Relaxed crystal structures

Mn2P (Fm-3m), relaxed in r2SCAN:
{"group": "Fm-3m", "cell": {"a": 5.563}, "sites": [["P", "4a", 0, 0, 0], ["Mn", "8c", 0.25, 0.25, 0.25]]}
